Relaxed surfaces of Bi4B6O15 (C2/c)

Miller indices refer to the conventional cell with roughly a = 12.0 Å, b = 4.6 Å, c = 19.6 Å, beta = 97.7°. A slab's termination, or an adsorbate's site, needn't be the most stable one. Unless it was free, the lattice is the bulk crystal's, which may come from another functional.

A (001) slab (12 B, 8 Bi and 30 O atoms), relaxed in r2SCAN:
50
Lattice="4.5315 0 0 -2.2657 5.9141 0 0 0 32.631" pbc="T T F"
O -1.923 5.496 7.321
B 1.335 5.052 7.613
O 1.149 3.713 7.84
O 2.63 0.092 7.85
B -0.987 5.782 8.375
Bi -0.735 2.699 8.481
O 0.819 1.109 9.114
O -0.967 4.704 9.41
B 1.273 1.582 10.429
O 2.696 1.736 10.466
Bi 1.401 4.969 10.567
O 0.535 2.855 10.664
O 0.735 0.677 11.504
O 2.834 4.38 12.302
Bi 3.64 2.242 12.428
O 0.44 5.552 12.489
B -0.985 5.66 12.539
O 1.277 2.541 13.662
O 0.862 0.193 13.882
Bi 1.423 4.634 14.523
B 1.332 1.419 14.604
O 2.714 1.201 15.07
O -1.025 3.56 15.388
O 0.433 1.599 15.749
B 3.597 2.086 15.771
B -1.331 3.828 16.86
O 1.832 4.315 16.882
O 3.29 2.354 17.243
O -0.448 4.713 17.561
B 0.934 4.495 18.027
Bi 0.843 1.28 18.108
O 1.403 5.721 18.749
O 0.989 3.373 18.969
B 3.251 0.254 20.092
O 1.826 0.362 20.142
Bi -1.374 3.672 20.203
O -0.568 1.534 20.329
O 1.531 5.237 21.127
O 1.731 3.059 21.967
Bi 0.865 0.945 22.064
O -0.431 4.178 22.165
B 0.993 4.332 22.202
O 3.232 1.21 23.221
O 1.447 4.806 23.517
Bi 3.001 3.215 24.15
B 3.253 0.132 24.256
O 1.117 2.201 24.791
O -0.364 5.822 24.781
B 0.93 0.863 25.018
O 4.189 0.418 25.31
